Relaxed surfaces of Y2GaCo3 (R-3m)

Miller indices refer to the conventional cell with roughly a = 5.3 Å, c = 12.2 Å. A slab's termination, or an adsorbate's site, needn't be the most stable one. Unless it was free, the lattice is the bulk crystal's, which may come from another functional.

A (0001) slab with N added as an adsorbate (12 Co, 4 Ga, 1 N and 8 Y atoms, net moment 8.2 μB), relaxed in RPBE with the first 15 atoms held:
25
Lattice="5.2426 0 0 0 9.0805 0 0 0 23.7796" pbc="T T F"
Ga 0 9.049 6.651
Y 2.621 1.586 6.862
Y 0 5.959 6.94
Co 0 1.641 8.488
Co 1.353 3.812 8.522
Co 3.89 3.812 8.522
Co 2.621 5.979 8.54
Co 1.398 8.263 8.513
Co 3.845 8.263 8.513
Y 2.621 1.487 10.035
Y 0 6.079 10.062
Ga 0 3.023 10.625
Ga 2.621 7.571 10.655
Y 0 0.026 11.245
Y 2.621 4.515 11.217
Co 1.344 6.75 12.678
Co 3.899 6.75 12.678
Co 1.227 2.323 12.751
Co 4.015 2.323 12.751
Co 0 4.545 12.76
Co 2.621 8.96 12.754
N 0 6.104 13.793
Y 2.621 4.652 14.293
Y 0 8.512 14.381
Ga 2.621 1.453 14.574

A (0001) slab (12 Co, 4 Ga and 8 Y atoms, net moment 11.7 μB), relaxed in RPBE with the first 15 atoms held:
24
Lattice="5.2426 0 0 0 9.0805 0 0 0 23.7796" pbc="T T F"
Ga 0 9.049 6.651
Y 2.621 1.586 6.862
Y 0 5.959 6.94
Co 0 1.641 8.488
Co 1.353 3.812 8.522
Co 3.89 3.812 8.522
Co 2.621 5.979 8.54
Co 1.398 8.263 8.513
Co 3.845 8.263 8.513
Y 2.621 1.487 10.035
Y 0 6.079 10.062
Ga 0 3.023 10.625
Ga 2.621 7.571 10.655
Y 0 0.026 11.245
Y 2.621 4.515 11.217
Co 0 4.615 12.741
Co 1.224 2.33 12.768
Co 4.019 2.33 12.768
Co 1.269 6.781 12.76
Co 3.974 6.781 12.76
Co 2.621 8.955 12.792
Y 2.621 4.629 14.342
Y 0 9.002 14.417
Ga 2.621 1.542 14.632
